Relaxed crystal structures

NaYMo2O8 (I-4), relaxed in HSE06:
{"group": "I-4", "cell": {"a": 5.192, "c": 11.312}, "sites": [["Na", "2a", 0, 0, 0], ["Y", "2c", 0, 0.5, 0.25], ["Mo", "2b", 0, 0, 0.5], ["Mo", "2d", 0, 0.5, 0.75], ["O", "8g", 0.1404, 0.2426, 0.4119], ["O", "8g", 0.1591, 0.7436, 0.8302]]}

YInSb2O8 (P2/c), relaxed in HSE06:
{"group": "P2/a", "cell": {"a": 5.272, "b": 5.696, "c": 9.903, "beta": 94.49}, "sites": [["Y", "2e", 0.25, 0.8016, 0], ["In", "2f", 0.25, 0.8312, 0.5], ["Sb", "4g", 0.2343, 0.3359, 0.255], ["O", "4g", 0.5244, 0.4199, 0.1436], ["O", "4g", 0.922, 0.3944, 0.3582], ["O", "4g", 0.104, 0.1081, 0.1257], ["O", "4g", 0.3993, 0.1225, 0.3835]]}

YGaSb2O8 (P2/c), relaxed in HSE06:
{"group": "P2/a", "cell": {"a": 5.176, "b": 5.563, "c": 9.602, "beta": 93.97}, "sites": [["Y", "2e", 0.25, 0.7901, 0], ["Ga", "2f", 0.25, 0.851, 0.5], ["Sb", "4g", 0.2207, 0.3298, 0.2658], ["O", "4g", 0.5048, 0.4292, 0.1477], ["O", "4g", 0.8959, 0.3804, 0.3699], ["O", "4g", 0.0978, 0.0976, 0.1315], ["O", "4g", 0.4108, 0.1158, 0.3936]]}

YAlSb2O8 (P2/c), relaxed in HSE06:
{"group": "P2/a", "cell": {"a": 5.124, "b": 5.506, "c": 9.512, "beta": 93.71}, "sites": [["Y", "2e", 0.25, 0.7864, 0], ["Al", "2f", 0.25, 0.858, 0.5], ["Sb", "4g", 0.2168, 0.3273, 0.2702], ["O", "4g", 0.5001, 0.4314, 0.1501], ["O", "4g", 0.8867, 0.3741, 0.3748], ["O", "4g", 0.0959, 0.0944, 0.1338], ["O", "4g", 0.4142, 0.1127, 0.398]]}

Y3InSb4O16 (P2), relaxed in HSE06:
{"group": "P2", "cell": {"a": 5.292, "b": 5.696, "c": 10.052, "beta": 94.97}, "sites": [["Y", "1a", 0, 0.805, 0], ["Y", "1c", 0.5, 0.1994, 0], ["Y", "1d", 0.5, 0.1814, 0.5], ["In", "1b", 0, 0.8219, 0.5], ["Sb", "2e", 0.9888, 0.335, 0.2511], ["Sb", "2e", 0.4914, 0.6644, 0.2521], ["O", "2e", 0.2797, 0.4195, 0.1434], ["O", "2e", 0.6835, 0.3967, 0.3508], ["O", "2e", 0.8552, 0.1111, 0.1217], ["O", "2e", 0.1384, 0.1147, 0.3786], ["O", "2e", 0.7808, 0.5846, 0.1416], ["O", "2e", 0.1862, 0.5952, 0.3599], ["O", "2e", 0.356, 0.8925, 0.1259], ["O", "2e", 0.6512, 0.8728, 0.3832]]}

YSnSbO6 (P21/c), relaxed in HSE06:
{"group": "P2_1/c", "cell": {"a": 5.322, "b": 14.822, "c": 5.672, "beta": 89.49}, "sites": [["Y", "4e", 0.753, 0.0012, 0.1984], ["Sb", "4e", 0.3069, 0.1677, 0.3305], ["Sn", "4e", 0.7979, 0.1672, 0.6679], ["O", "4e", 0.4221, 0.0875, 0.0919], ["O", "4e", 0.9192, 0.081, 0.899], ["O", "4e", 1.0037, 0.0994, 0.4116], ["O", "4e", 0.491, 0.0942, 0.5665], ["O", "4e", 0.1475, 0.2579, 0.1188], ["O", "4e", 0.6273, 0.2606, 0.8752]]}

YInSb2O8 (P-31m), relaxed in HSE06:
{"group": "P-31m", "cell": {"a": 10.585, "c": 4.768}, "sites": [["Y", "3f", 0.5, 0, 0], ["In", "1a", 0, 0, 0], ["In", "2d", "1/3", "2/3", 0.5], ["Sb", "6j", 0.1659, 0.8341, 0.5], ["O", "6k", 0.1711, 0, 0.2774], ["O", "6k", 0.686, 0, 0.2741], ["O", "12l", 0.1682, 0.4839, 0.269]]}

Y3InSb4O16 (P2), relaxed in r2SCAN:
{"group": "P2", "cell": {"a": 5.303, "b": 5.651, "c": 10.121, "beta": 95.62}, "sites": [["Y", "1a", 0, 0.805, 0], ["Y", "1c", 0.5, 0.2159, 0], ["Y", "1d", 0.5, 0.1973, 0.5], ["In", "1b", 0, 0.8261, 0.5], ["Sb", "2e", 0.9867, 0.3389, 0.2505], ["Sb", "2e", 0.489, 0.6764, 0.2516], ["O", "2e", 0.269, 0.4341, 0.1406], ["O", "2e", 0.6845, 0.4054, 0.3502], ["O", "2e", 0.8527, 0.1115, 0.1218], ["O", "2e", 0.1393, 0.1169, 0.3782], ["O", "2e", 0.7703, 0.5875, 0.1387], ["O", "2e", 0.1889, 0.5987, 0.3614], ["O", "2e", 0.3533, 0.909, 0.1266], ["O", "2e", 0.6512, 0.8849, 0.3833]]}

Y3InSb4O16 (P2/c), relaxed in HSE06:
{"group": "P2/a", "cell": {"a": 5.296, "b": 5.676, "c": 20.087, "beta": 95.19}, "sites": [["Y", "2e", 0.25, 0.8024, 0], ["Y", "4g", 0.2408, 0.8017, 0.2537], ["In", "2f", 0.25, 0.8317, 0.5], ["Sb", "4g", 0.2457, 0.3318, 0.1268], ["Sb", "4g", 0.2292, 0.3363, 0.3791], ["O", "4g", 0.5368, 0.4152, 0.0725], ["O", "4g", 0.9541, 0.4147, 0.1809], ["O", "4g", 0.1061, 0.1102, 0.0619], ["O", "4g", 0.3852, 0.1103, 0.1918], ["O", "4g", 0.5156, 0.421, 0.3239], ["O", "4g", 0.919, 0.3938, 0.4298], ["O", "4g", 0.0971, 0.1071, 0.3156], ["O", "4g", 0.3968, 0.1231, 0.4427]]}

Y3InSb4O16 (P2), relaxed in HSE06:
{"group": "P2", "cell": {"a": 11.393, "b": 4.883, "c": 5.684, "beta": 99.53}, "sites": [["In", "1a", 0, 0.19, 0], ["Y", "1b", 0, 0.6366, 0.5], ["Y", "1c", 0.5, 0.6672, 0], ["Y", "1d", 0.5, 0.1291, 0.5], ["Sb", "2e", 0.2482, 0.1479, 0.758], ["Sb", "2e", 0.2495, 0.6482, 0.2575], ["O", "2e", 0.1809, -0.1296, 0.5039], ["O", "2e", 0.1731, 0.9247, 1.0026], ["O", "2e", 0.679, 0.3773, 0.4837], ["O", "2e", 0.6805, 0.4207, 0.9861], ["O", "2e", 0.0946, 0.309, 0.7157], ["O", "2e", 0.0989, 0.4777, 0.2206], ["O", "2e", 0.5982, 0.8136, 0.7112], ["O", "2e", 0.5985, -0.0146, 0.2073]]}
